Relaxed structures from a DFT study of pyridine adsorbed on α-cristobalite SiO2(101) with 2.4 OSiMe3 and 2.4 OH per nm²

They can include metastable forms and reference structures, such as a clean host or a free molecule. Learned potentials proposed many of the starting structures, and made any amorphous part.

A slab (C17H53NO64Si36), relaxed in r2SCAN+rVV10 with the first 40 atoms held:
171
Lattice="12.8567 0 0 -2.0524 12.6918 0 0 0 33" pbc="T T F"
H 7.08 2.814 5
H 3.353 5.987 5
H -0.375 9.16 5
H 8.755 12.333 5
H 1.73 0.184 5.474
H 10.859 3.357 5.474
H 7.132 6.53 5.474
H 3.405 9.703 5.474
O 5.86 1.102 6.332
O 2.133 4.275 6.332
O 11.262 7.448 6.332
O 7.535 10.621 6.332
Si 6.589 2.542 6.355
Si 2.862 5.715 6.355
Si -0.866 8.888 6.355
Si 8.264 12.061 6.355
Si 2.254 0.294 6.843
O 9.267 0.518 6.773
Si 11.383 3.467 6.843
O 5.539 3.691 6.773
Si 7.656 6.64 6.843
O 1.812 6.864 6.773
Si 3.929 9.813 6.843
O 10.941 10.037 6.773
O 0 2.816 6.898
O 9.129 5.989 6.898
O 5.402 9.162 6.898
O 1.675 12.335 6.898
Si 5.232 0.017 7.345
O 2.383 1.84 7.29
Si 1.505 3.19 7.345
O 11.512 5.013 7.29
Si 10.634 6.363 7.345
O 7.785 8.186 7.29
Si 6.907 9.536 7.345
O 4.058 11.358 7.29
O 7.806 2.577 7.414
O 4.078 5.75 7.414
O 0.351 8.923 7.414
O 9.48 12.096 7.414
Si 9.103 1.723 7.833
Si 5.377 4.892 7.845
Si 1.648 8.067 7.837
O 10.411 2.671 7.867
O 6.682 5.846 7.866
O 2.957 9.012 7.866
Si 10.782 11.234 7.859
O -0.776 12.196 7.865
O 5.268 0.644 8.832
O 1.532 3.802 8.848
O 10.671 7.007 8.828
O 6.929 10.159 8.843
O 8.872 1.129 9.309
O 5.185 4.3 9.334
O 1.418 7.457 9.31
O 10.635 10.635 9.356
O 9.619 5.072 10.218
O 5.859 8.234 10.245
O 2.129 11.411 10.218
Si 4.828 0.196 10.323
O 0.496 1.896 10.309
Si 10.252 6.558 10.318
Si 6.494 9.718 10.335
Si 1.137 3.379 10.357
O 11.094 0.592 10.629
O 3.63 6.894 10.642
Si 9.595 1.168 10.745
O 7.381 3.778 10.732
Si 2.143 7.515 10.748
Si 5.869 4.334 10.797
O 3.739 1.243 10.887
O 9.142 7.566 10.917
O -0.088 10.114 10.906
Si -1.6 10.673 10.856
O 0.03 4.392 10.965
O 5.392 10.727 10.95
O 6.123 0.259 11.287
Si 12.54 0.895 11.284
O 9.686 2.676 11.334
O 2.419 3.446 11.332
Si 8.88 4.073 11.257
O 11.54 6.609 11.286
Si 5.089 7.224 11.251
O 2.253 9.023 11.305
O 7.766 9.762 11.324
Si 1.449 10.439 11.334
O 5.926 5.848 11.383
O -1.58 12.19 11.427
O 8.736 0.241 11.735
O 5.008 3.403 11.784
Si -0.076 5.743 11.85
O 1.282 6.613 11.767
O 10.337 9.757 11.821
Si 5.31 12.081 11.837
Si 3.647 2.527 11.858
Si 8.989 8.866 11.875
O 5.004 7.848 12.749
O 1.653 11.157 12.741
O 12.414 1.493 12.793
O 8.922 4.688 12.759
H 4.587 8.711 12.841
H 12.073 2.387 12.896
H 8.443 5.508 12.915
O 3.41 2.075 13.381
O -0.305 5.376 13.401
O 8.687 8.372 13.371
O 5.133 11.732 13.398
H -0.178 8.476 13.504
H 7.674 2.167 13.57
H 1.079 11.136 13.565
H 10.996 8.046 13.805
H 5.979 1.815 13.912
H -1.207 12.333 13.886
H 3.76 5.11 14.021
H 6.753 6.082 14.23
C -0.865 8.049 14.242
H 9.866 0.355 14.329
C 6.99 1.753 14.316
H 6.333 9.913 14.285
H 0.909 3.677 14.396
H 5.188 4.223 14.55
Si 7.46 -0.001 14.732
Si -0.294 6.358 14.749
H 2.106 6.948 14.678
Si 3.199 2.824 14.845
C 4.142 4.432 14.788
Si 7.985 8.131 14.85
N 0.2 11.26 14.94
C -0.953 11.928 14.859
H 8.287 5.629 15.013
C 7.469 6.35 15.014
H 0.891 2.043 15.056
C 1.374 3.019 15.131
H 5.575 8.563 15.119
H -0.881 8.726 15.098
C 6.47 9.186 15.086
H 7.049 2.4 15.196
C 7.224 12.679 15.173
C 1.425 6.557 15.438
H 7.597 11.69 15.442
H 10.431 5.434 15.582
H 4.115 4.963 15.742
H 3.301 11.977 15.748
H 1.849 5.635 15.831
H 10.14 12.654 15.834
H 9.453 0.659 16.019
C 11.446 5.515 15.975
H 6.938 6.236 15.964
H 9.598 9.599 16.014
H 6.538 9.733 16.028
C -1.788 12.11 15.953
H 1.174 3.418 16.128
H 1.51 10.214 16.132
C 0.566 10.75 16.117
C 4.343 11.965 16.075
H 3.417 0.756 16.191
H 4.946 1.641 16.173
C 3.864 1.752 16.212
H 11.805 4.501 16.166
H 10.074 7.911 16.204
C 9.22 8.585 16.169
H 1.389 7.284 16.256
H 4.623 10.929 16.27
H 11.402 6.042 16.931
H 4.41 12.524 17.011
H 8.728 8.558 17.146
H 3.608 2.207 17.174
C -1.404 11.58 17.176
C -0.202 10.887 17.263
H 10.823 11.699 18.05
H 0.136 10.459 18.198

A slab (C17H53NO64Si36), relaxed in r2SCAN+rVV10 with the first 40 atoms held:
171
Lattice="12.8567 0 0 -2.0524 12.6918 0 0 0 33" pbc="T T F"
H 7.08 2.814 5
H 3.353 5.987 5
H -0.375 9.16 5
H 8.755 12.333 5
H 1.73 0.184 5.474
H 10.859 3.357 5.474
H 7.132 6.53 5.474
H 3.405 9.703 5.474
O 5.86 1.102 6.332
O 2.133 4.275 6.332
O 11.262 7.448 6.332
O 7.535 10.621 6.332
Si 6.589 2.542 6.355
Si 2.862 5.715 6.355
Si -0.866 8.888 6.355
Si 8.264 12.061 6.355
Si 2.254 0.294 6.843
O 9.267 0.518 6.773
Si 11.383 3.467 6.843
O 5.539 3.691 6.773
Si 7.656 6.64 6.843
O 1.812 6.864 6.773
Si 3.929 9.813 6.843
O 10.941 10.037 6.773
O 0 2.816 6.898
O 9.129 5.989 6.898
O 5.402 9.162 6.898
O 1.675 12.335 6.898
Si 5.232 0.017 7.345
O 2.383 1.84 7.29
Si 1.505 3.19 7.345
O 11.512 5.013 7.29
Si 10.634 6.363 7.345
O 7.785 8.186 7.29
Si 6.907 9.536 7.345
O 4.058 11.358 7.29
O 7.806 2.577 7.414
O 4.078 5.75 7.414
O 0.351 8.923 7.414
O 9.48 12.096 7.414
Si 9.103 1.725 7.831
Si 5.375 4.891 7.847
Si 1.651 8.066 7.846
O 10.413 2.67 7.866
O 6.683 5.84 7.866
O 2.955 9.02 7.865
Si 10.775 11.236 7.85
O -0.773 12.186 7.867
O 5.282 0.64 8.833
O 1.558 3.806 8.841
O 10.685 6.988 8.836
O 6.916 10.139 8.855
O 8.864 1.145 9.31
O 5.156 4.289 9.328
O 1.468 7.481 9.338
O 10.545 10.651 9.338
O 0.459 1.889 10.237
O 9.524 5.085 10.19
O 2.084 11.426 10.222
Si 4.814 0.202 10.311
Si 1.1 3.37 10.325
Si 10.204 6.549 10.312
O 5.828 8.238 10.272
Si 6.469 9.718 10.357
O 11.062 0.601 10.653
O 7.32 3.732 10.749
O -0.157 10.117 10.749
O 3.702 1.243 10.848
Si 9.569 1.196 10.754
Si 5.82 4.332 10.801
Si 2.102 7.539 10.824
Si -1.663 10.689 10.818
O -0.014 4.402 10.874
O 3.599 6.951 10.852
O 9.109 7.595 10.866
O 5.384 10.764 10.948
O 6.061 0.243 11.328
Si 12.527 0.909 11.259
O 9.66 2.708 11.339
Si 8.816 4.083 11.25
O 11.451 6.556 11.337
Si 1.33 10.454 11.277
O 2.343 3.419 11.354
O 5.908 5.841 11.367
Si 5.11 7.259 11.352
O 2.128 9.056 11.397
O 7.738 9.764 11.358
O -1.588 12.203 11.395
O 8.685 0.288 11.732
Si 3.593 2.514 11.84
O 4.93 3.419 11.792
Si -0.133 5.695 11.839
O 1.191 6.618 11.782
O 10.318 9.767 11.81
Si 8.976 8.864 11.866
Si 5.286 12.094 11.861
O 12.454 1.556 12.744
O 8.838 4.739 12.738
H 12.074 2.435 12.839
O 5.225 7.979 12.772
O 1.327 11.126 12.761
H 1.062 12.05 12.833
H 8.356 5.565 12.85
O 3.355 1.946 13.329
H 7.442 2.289 13.359
O -0.321 5.195 13.357
O 8.76 8.314 13.358
O 5.133 11.82 13.44
H 4.681 7.869 13.605
H 0.013 8.154 13.704
H 2.803 9.383 13.659
H 11.114 8.021 13.838
H 5.869 1.812 13.986
H 7.969 12.326 14.115
C 6.931 1.865 14.227
H 3.418 4.913 14.214
H 6.489 6.355 14.287
H 6.14 9.691 14.294
H 9.813 1.353 14.389
C -0.805 7.823 14.354
Si 7.643 0.193 14.647
H 0.728 3.251 14.552
C 9.508 0.365 14.743
H 4.935 4.156 14.711
C 2.89 9.114 14.704
Si -0.534 6.031 14.785
Si 3.084 2.539 14.861
C 3.868 4.229 14.939
Si 8.062 8.2 14.854
H 0.843 1.548 14.976
H 10.041 5.112 15.021
H 7.991 5.7 14.967
C 7.272 6.518 15.03
N 3.788 8.171 14.998
H 7.067 2.571 15.052
C 6.843 9.562 15.114
C 1.257 2.537 15.183
H -0.771 8.448 15.249
H 1.852 6.381 15.299
H 7.377 10.501 15.267
H 1.382 10.478 15.356
C 10.941 5.123 15.637
C 2.106 9.736 15.666
H 9.877 0.248 15.765
H 3.623 0.339 15.844
H 11.257 4.083 15.768
C 0.994 5.98 15.84
H 3.758 4.678 15.929
H 6.812 6.446 16.02
H 6.272 9.361 16.024
C 3.872 1.377 16.082
H 4.957 1.462 16.108
H 9.891 9.358 16.05
H 3.836 11.981 16.143
H 1.049 2.778 16.229
H 1.249 4.986 16.199
H 10.079 7.611 16.229
C 9.351 8.417 16.183
C 4.891 12.233 16.246
C 3.952 7.833 16.279
H 4.686 7.06 16.478
H 10.695 5.52 16.624
H 5.418 11.338 16.576
H 0.832 6.622 16.711
H 7.034 0.295 17.033
C 2.288 9.387 16.995
H 3.494 1.581 17.087
H 8.84 8.464 17.149
C 3.236 8.421 17.31
H 1.705 9.861 17.776
H 3.411 8.117 18.334

A slab (C17H53NO64Si36), relaxed in r2SCAN+rVV10 with the first 40 atoms held:
171
Lattice="12.8567 0 0 -2.0524 12.6918 0 0 0 33" pbc="T T F"
H 7.08 2.814 5
H 3.353 5.987 5
H -0.375 9.16 5
H 8.755 12.333 5
H 1.73 0.184 5.474
H 10.859 3.357 5.474
H 7.132 6.53 5.474
H 3.405 9.703 5.474
O 5.86 1.102 6.332
O 2.133 4.275 6.332
O 11.262 7.448 6.332
O 7.535 10.621 6.332
Si 6.589 2.542 6.355
Si 2.862 5.715 6.355
Si -0.866 8.888 6.355
Si 8.264 12.061 6.355
Si 2.254 0.294 6.843
O 9.267 0.518 6.773
Si 11.383 3.467 6.843
O 5.539 3.691 6.773
Si 7.656 6.64 6.843
O 1.812 6.864 6.773
Si 3.929 9.813 6.843
O 10.941 10.037 6.773
O 0 2.816 6.898
O 9.129 5.989 6.898
O 5.402 9.162 6.898
O 1.675 12.335 6.898
Si 5.232 0.017 7.345
O 2.383 1.84 7.29
Si 1.505 3.19 7.345
O 11.512 5.013 7.29
Si 10.634 6.363 7.345
O 7.785 8.186 7.29
Si 6.907 9.536 7.345
O 4.058 11.358 7.29
O 7.806 2.577 7.414
O 4.078 5.75 7.414
O 0.351 8.923 7.414
O 9.48 12.096 7.414
Si 9.103 1.725 7.831
Si 5.375 4.891 7.847
Si 1.651 8.066 7.846
O 10.412 2.67 7.866
O 6.683 5.84 7.866
O 2.955 9.02 7.865
Si 10.775 11.236 7.85
O -0.773 12.186 7.867
O 5.282 0.638 8.834
O 1.557 3.807 8.841
O 10.686 6.988 8.835
O 6.916 10.14 8.855
O 8.865 1.145 9.309
O 5.158 4.288 9.329
O 1.468 7.481 9.338
O 10.546 10.651 9.338
O 0.449 1.895 10.236
O 9.516 5.091 10.192
O 2.074 11.431 10.225
Si 4.809 0.205 10.311
Si 1.094 3.374 10.324
Si 10.2 6.554 10.312
O 5.82 8.243 10.27
Si 6.465 9.722 10.357
O 11.057 0.597 10.661
Si 9.567 1.199 10.755
O 3.699 1.252 10.841
O 7.317 3.732 10.758
Si 5.818 4.334 10.803
Si 2.1 7.54 10.824
O -0.16 10.114 10.758
Si -1.665 10.692 10.82
O -0.019 4.41 10.87
O 3.596 6.949 10.855
O 9.107 7.605 10.858
O 5.381 10.771 10.945
O 6.052 0.244 11.334
Si 12.524 0.911 11.26
O 9.663 2.712 11.335
Si 8.815 4.086 11.253
O 11.445 6.56 11.339
Si 1.328 10.455 11.281
O 2.335 3.422 11.357
O 5.909 5.845 11.364
Si 5.108 7.261 11.351
O 2.13 9.058 11.396
O 7.73 9.766 11.363
O -1.585 12.207 11.391
O 8.676 0.299 11.733
Si 3.587 2.519 11.839
O 4.923 3.427 11.794
Si -0.138 5.7 11.838
O 1.186 6.623 11.783
O 10.311 9.777 11.813
Si 8.972 8.868 11.865
Si 5.281 12.098 11.862
O 12.455 1.557 12.745
O 8.842 4.739 12.742
H 12.075 2.436 12.842
O 5.224 7.982 12.77
O 1.329 11.124 12.766
H 1.066 12.048 12.841
H 8.365 5.567 12.857
O 3.351 1.945 13.326
H 7.44 2.296 13.372
O -0.326 5.197 13.356
O 8.762 8.31 13.354
O 5.134 11.821 13.442
H 4.689 7.862 13.607
H 0.028 8.159 13.711
H 2.818 9.371 13.665
H 11.128 8.029 13.84
H 5.87 1.808 13.996
H 7.975 12.326 14.104
C 6.932 1.864 14.237
H 3.448 4.894 14.269
H 6.49 6.355 14.292
H 6.143 9.69 14.286
H 9.818 1.354 14.371
C -0.792 7.829 14.357
Si 7.651 0.192 14.648
H 0.733 3.246 14.555
C 9.517 0.367 14.731
C 2.904 9.102 14.71
H 4.952 4.111 14.766
Si -0.526 6.035 14.784
Si 3.082 2.512 14.867
Si 8.065 8.201 14.852
H 0.831 1.54 14.974
C 3.884 4.191 14.985
H 10.042 5.137 15.043
H 7.993 5.701 14.971
C 7.275 6.52 15.033
N 3.799 8.157 15.005
H 7.064 2.564 15.067
C 6.845 9.564 15.107
C 1.253 2.525 15.185
H 1.866 6.364 15.279
H -0.759 8.451 15.254
H 7.379 10.503 15.258
H 1.398 10.468 15.362
C 10.949 5.136 15.647
C 2.122 9.726 15.672
H 3.603 0.286 15.799
H 9.891 0.256 15.752
H 11.255 4.092 15.77
C 1.009 5.973 15.828
H 3.768 4.622 15.981
H 6.818 6.451 16.025
H 6.273 9.365 16.017
H 9.892 9.367 16.043
C 3.854 1.316 16.066
H 4.938 1.397 16.102
H 1.046 2.765 16.232
H 1.257 4.977 16.188
H 10.085 7.62 16.226
C 9.355 8.425 16.179
H 3.863 11.957 16.154
C 3.962 7.818 16.286
C 4.913 12.231 16.253
H 4.693 7.042 16.485
H 10.72 5.531 16.639
H 5.459 11.35 16.59
H 0.86 6.619 16.698
H 7.043 0.301 17.033
C 2.303 9.377 17.002
H 3.469 1.498 17.073
H 8.844 8.473 17.146
C 3.247 8.408 17.317
H 1.72 9.853 17.782
H 3.421 8.104 18.341

A slab (C17H53NO64Si36), relaxed in r2SCAN+rVV10 with the first 40 atoms held:
171
Lattice="12.8567 0 0 -2.0524 12.6918 0 0 0 33" pbc="T T F"
H 7.08 2.814 5
H 3.353 5.987 5
H -0.375 9.16 5
H 8.755 12.333 5
H 1.73 0.184 5.474
H 10.859 3.357 5.474
H 7.132 6.53 5.474
H 3.405 9.703 5.474
O 5.86 1.102 6.332
O 2.133 4.275 6.332
O 11.262 7.448 6.332
O 7.535 10.621 6.332
Si 6.589 2.542 6.355
Si 2.862 5.715 6.355
Si -0.866 8.888 6.355
Si 8.264 12.061 6.355
Si 2.254 0.294 6.843
O 9.267 0.518 6.773
Si 11.383 3.467 6.843
O 5.539 3.691 6.773
Si 7.656 6.64 6.843
O 1.812 6.864 6.773
Si 3.929 9.813 6.843
O 10.941 10.037 6.773
O 0 2.816 6.898
O 9.129 5.989 6.898
O 5.402 9.162 6.898
O 1.675 12.335 6.898
Si 5.232 0.017 7.345
O 2.383 1.84 7.29
Si 1.505 3.19 7.345
O 11.512 5.013 7.29
Si 10.634 6.363 7.345
O 7.785 8.186 7.29
Si 6.907 9.536 7.345
O 4.058 11.358 7.29
O 7.806 2.577 7.414
O 4.078 5.75 7.414
O 0.351 8.923 7.414
O 9.48 12.096 7.414
Si 9.103 1.725 7.832
Si 5.375 4.89 7.847
Si 1.651 8.066 7.846
O 10.412 2.67 7.866
O 6.683 5.84 7.866
O 2.955 9.019 7.865
Si 10.775 11.236 7.85
O -0.773 12.186 7.866
O 5.283 0.638 8.834
O 1.559 3.806 8.842
O 10.684 6.987 8.836
O 6.918 10.139 8.855
O 8.865 1.143 9.309
O 5.157 4.288 9.329
O 1.468 7.48 9.338
O 10.55 10.65 9.338
O 0.464 1.883 10.233
O 9.531 5.079 10.191
O 2.094 11.418 10.226
Si 4.82 0.196 10.312
Si 1.104 3.365 10.325
Si 10.209 6.545 10.314
O 5.838 8.232 10.269
Si 6.475 9.714 10.357
O 11.065 0.597 10.649
O 7.323 3.73 10.746
Si 9.572 1.191 10.752
Si 5.822 4.327 10.801
O 3.605 6.949 10.843
Si 2.106 7.533 10.823
O -0.15 10.118 10.752
Si -1.657 10.687 10.818
O 3.705 1.233 10.851
O -0.012 4.393 10.877
O 9.113 7.587 10.873
O 5.388 10.756 10.95
Si 8.82 4.078 11.249
O 6.069 0.239 11.327
Si 12.529 0.906 11.257
O 9.663 2.702 11.339
O 11.459 6.552 11.334
Si 5.115 7.255 11.347
Si 1.338 10.448 11.282
O 2.348 3.412 11.354
O 5.908 5.835 11.372
O 2.131 9.047 11.403
O 7.745 9.761 11.356
O -1.586 12.2 11.397
O 8.691 0.281 11.731
Si 3.596 2.507 11.841
O 4.935 3.41 11.791
Si -0.127 5.689 11.838
O 1.2 6.607 11.78
O 10.326 9.761 11.808
Si 8.982 8.86 11.867
Si 5.291 12.088 11.861
O 12.455 1.557 12.739
O 8.841 4.733 12.737
H 12.073 2.435 12.831
O 5.226 7.981 12.765
O 1.34 11.118 12.768
H 1.075 12.041 12.842
H 8.349 5.553 12.851
O 3.358 1.937 13.329
H 7.441 2.288 13.376
O -0.318 5.191 13.357
O 8.77 8.32 13.362
O 5.139 11.814 13.441
H 4.691 7.853 13.601
H 0.038 8.151 13.716
H 2.804 9.359 13.691
H 11.139 8.023 13.844
H 5.874 1.798 14.006
H 7.979 12.3 14.118
C 6.937 1.854 14.243
H 9.827 1.334 14.345
H 3.476 4.879 14.299
H 6.494 6.348 14.293
H 6.146 9.683 14.3
C -0.782 7.821 14.362
Si 7.657 0.182 14.649
H 0.741 3.241 14.556
C 9.523 0.356 14.727
C 2.906 9.076 14.731
H 4.969 4.078 14.798
Si -0.519 6.026 14.787
Si 3.086 2.494 14.873
Si 8.071 8.194 14.856
H 0.83 1.534 14.969
C 3.901 4.165 15.01
H 10.049 5.127 15.039
H 8.006 5.692 14.951
C 7.287 6.509 15.027
N 3.805 8.126 14.999
H 7.072 2.554 15.074
C 6.847 9.55 15.122
C 1.257 2.515 15.185
H 1.874 6.344 15.283
H -0.748 8.443 15.259
H 7.378 10.489 15.283
H 1.413 10.435 15.426
C 10.955 5.127 15.646
C 2.14 9.687 15.714
H 3.582 0.257 15.797
H 9.896 0.268 15.751
H 11.261 4.083 15.769
C 1.015 5.959 15.832
H 3.783 4.586 16.011
H 6.84 6.43 16.023
H 6.272 9.341 16.028
C 3.847 1.284 16.065
H 4.933 1.351 16.097
H 9.895 9.355 16.056
H 1.047 2.752 16.232
H 1.258 4.962 16.193
H 10.093 7.608 16.226
C 9.361 8.411 16.185
H 3.874 11.93 16.15
C 3.988 7.769 16.272
C 4.921 12.217 16.253
H 4.721 6.989 16.447
H 10.722 5.521 16.637
H 5.475 11.343 16.595
H 0.87 6.606 16.701
H 7.039 0.29 17.032
C 2.343 9.32 17.035
H 3.469 1.467 17.074
H 8.851 8.45 17.153
C 3.291 8.345 17.322
H 1.775 9.786 17.832
H 3.482 8.027 18.339

A slab (C17H53NO64Si36), relaxed in r2SCAN+rVV10 with the first 40 atoms held:
171
Lattice="12.8567 0 0 -2.0524 12.6918 0 0 0 33" pbc="T T F"
H 7.08 2.814 5
H 3.353 5.987 5
H -0.375 9.16 5
H 8.755 12.333 5
H 1.73 0.184 5.474
H 10.859 3.357 5.474
H 7.132 6.53 5.474
H 3.405 9.703 5.474
O 5.86 1.102 6.332
O 2.133 4.275 6.332
O 11.262 7.448 6.332
O 7.535 10.621 6.332
Si 6.589 2.542 6.355
Si 2.862 5.715 6.355
Si -0.866 8.888 6.355
Si 8.264 12.061 6.355
Si 2.254 0.294 6.843
O 9.267 0.518 6.773
Si 11.383 3.467 6.843
O 5.539 3.691 6.773
Si 7.656 6.64 6.843
O 1.812 6.864 6.773
Si 3.929 9.813 6.843
O 10.941 10.037 6.773
O 0 2.816 6.898
O 9.129 5.989 6.898
O 5.402 9.162 6.898
O 1.675 12.335 6.898
Si 5.232 0.017 7.345
O 2.383 1.84 7.29
Si 1.505 3.19 7.345
O 11.512 5.013 7.29
Si 10.634 6.363 7.345
O 7.785 8.186 7.29
Si 6.907 9.536 7.345
O 4.058 11.358 7.29
O 7.806 2.577 7.414
O 4.078 5.75 7.414
O 0.351 8.923 7.414
O 9.48 12.096 7.414
Si 9.104 1.722 7.835
Si 5.377 4.892 7.846
Si 1.649 8.068 7.84
O 10.411 2.671 7.866
O 6.681 5.845 7.866
O 2.957 9.016 7.865
Si 10.778 11.235 7.854
O -0.774 12.19 7.866
O 5.27 0.645 8.833
O 10.671 7 8.83
O 6.928 10.152 8.846
O 1.536 3.796 8.851
O 8.883 1.121 9.31
O 5.181 4.295 9.331
O 1.433 7.484 9.326
O 10.593 10.638 9.345
O 9.626 5.059 10.223
O 2.144 11.391 10.22
Si 4.85 0.177 10.317
O 0.506 1.873 10.297
Si 10.261 6.545 10.323
O 5.897 8.212 10.264
Si 6.519 9.702 10.343
Si 1.142 3.357 10.356
O 11.104 0.579 10.643
Si 9.604 1.156 10.75
O 7.385 3.77 10.717
O 3.643 6.938 10.666
Si 5.87 4.315 10.792
Si 2.143 7.517 10.774
O -0.098 10.102 10.789
Si -1.612 10.662 10.828
O 3.735 1.177 10.921
O 9.155 7.552 10.927
O 0.038 4.363 10.975
O 5.407 10.7 10.964
O 6.133 0.228 11.287
Si 12.557 0.879 11.289
O 9.686 2.663 11.336
O 2.432 3.408 11.326
Si 8.88 4.062 11.259
O 11.557 6.588 11.279
Si 5.112 7.219 11.276
O 7.796 9.759 11.322
Si 1.407 10.42 11.291
O 5.909 5.819 11.396
O 2.207 9.019 11.381
O -1.553 12.174 11.411
O 8.744 0.222 11.732
O 5.02 3.353 11.762
O 1.296 6.576 11.763
O 10.362 9.739 11.812
Si 5.326 12.057 11.849
Si 3.655 2.493 11.861
Si -0.069 5.716 11.859
Si 9.01 8.853 11.886
O 12.457 1.476 12.794
O 8.91 4.67 12.761
O 5.055 7.828 12.778
O 1.458 11.079 12.776
H 12.114 2.366 12.919
H 8.427 5.483 12.936
H 4.69 8.71 12.9
H 1.247 12.014 12.874
O 3.426 2.008 13.377
O -0.297 5.354 13.407
O 8.714 8.37 13.38
O 5.124 11.716 13.405
H -0.103 8.444 13.476
H 7.666 2.136 13.556
H 11.064 8.056 13.801
H 5.974 1.796 13.923
H 3.777 5.059 13.945
H -0.935 11.854 13.922
C -0.792 8.041 14.226
H 9.845 0.371 14.275
C 6.99 1.732 14.314
H 6.814 6.096 14.326
H 6.384 9.907 14.318
H 0.937 3.641 14.385
H 5.216 4.188 14.478
H 2.167 6.868 14.624
C 4.172 4.399 14.722
Si 5.42 12.676 14.745
Si 3.227 2.796 14.843
Si -0.247 6.348 14.753
Si 8.059 8.153 14.889
H 8.385 5.652 15.039
C -0.973 11.762 15
H 0.928 2.013 15.067
C 1.406 2.992 15.124
C 7.563 6.367 15.077
H -0.783 8.73 15.071
C 6.53 9.188 15.124
C 7.24 12.679 15.136
H 12.069 0.118 15.167
H 7.064 2.389 15.185
H 5.643 8.555 15.168
H 0.88 10.693 15.193
C 1.486 6.525 15.407
H 7.644 11.698 15.386
H 10.477 5.468 15.635
H 4.154 4.952 15.663
C 0.029 11.117 15.712
C 10.807 12.293 15.701
H 1.89 5.609 15.832
H 3.327 11.935 15.808
H 9.5 0.649 15.982
C 11.501 5.535 16.004
H 9.696 9.654 15.986
H 1.207 3.4 16.119
H 7.078 6.247 16.051
H 6.598 9.745 16.06
C 4.378 11.948 16.103
H 3.452 0.758 16.227
H 4.989 1.634 16.171
C 3.908 1.749 16.216
H 11.847 4.518 16.202
H 1.482 7.286 16.194
H 10.173 7.967 16.199
C 9.32 8.643 16.166
H 4.68 10.921 16.309
H 11.487 6.075 16.953
N 10.672 12.212 17.027
H 4.458 12.518 17.031
C -0.094 11.028 17.093
H 3.663 2.227 17.169
H 8.85 8.639 17.153
H 0.663 10.538 17.693
C -1.215 11.585 17.698
H -1.343 11.527 18.774
